Monoclinic AgCuAuI2Br2 from first principles

AgCuAuI2Br2 was derived from AgCu2I4 (I-4; itself a constructed crystal) by replacing 50% of the Cu by Au in an ordered pattern, then making a 1 + 1 superlattice of I and Br (010) planes ({001} on the underlying tetragonal axes).

Structure relaxed by r2SCAN in the program VASP. Relaxed separately: PBEsol (VASP) and the machine-learned potential MACE-MPA-0.

Computing times, on virtual CPUs of a shared AMD EPYC server
Method | k-points | One run
r2SCAN (VASP) | 7×7×7 | not given
r2SCAN (GPAW) | 7×7×7 | 6.2 min on 8 CPUs
PBEsol (VASP) | 7×7×7 | not given
MACE-MPA-0 | n/a | under 1 s on 1 CPU
One run is the wall time to compute the 7-atom cell from scratch, at fixed geometry with those k-points, plus any analysis of its bands, orbitals and charges, which differs between methods.

The formation energy's elemental references include the Br2 molecule and the I2 molecule. The density of states is a broadened average over interpolated bands, and can be 20% or more from the value at the Fermi level itself.

The crystal is monoclinic, C2 (No. 5), with a = 8.591 Å, b = 11.574 Å, c = 6.006 Å, β = 133.8°. Its sites are Cu 2a (0, 0.4957, 0); Au 2b (0, 0.2378, 1/2); Ag 2a (0, 0.9959, 0); Br 4c (0.238, 0.3776, 0.016); I 4c (0.291, 0.1327, 0.531).

Property | r2SCAN | PBEsol | MACE-MPA-0
Formation energy (eV/atom) | −0.332 | −0.275 | −0.325
Volume per atom (Å³) | 30.77 | 29.29 | 32.61
Density of states within 0.4 eV of E_F (states/eV per atom) | 0.82 | 0.73 | n/a

It has no band gap in r2SCAN. The tight-binding model GFN1-xTB disagrees on the density of states within 0.4 eV of E_F, giving 1.48 states/eV per atom. The hybrid HSE06 in the program VASP has no result, as it failed a test of convergence.

At 0 K, MACE-MPA-0 finds a vibration that is very soft or unstable.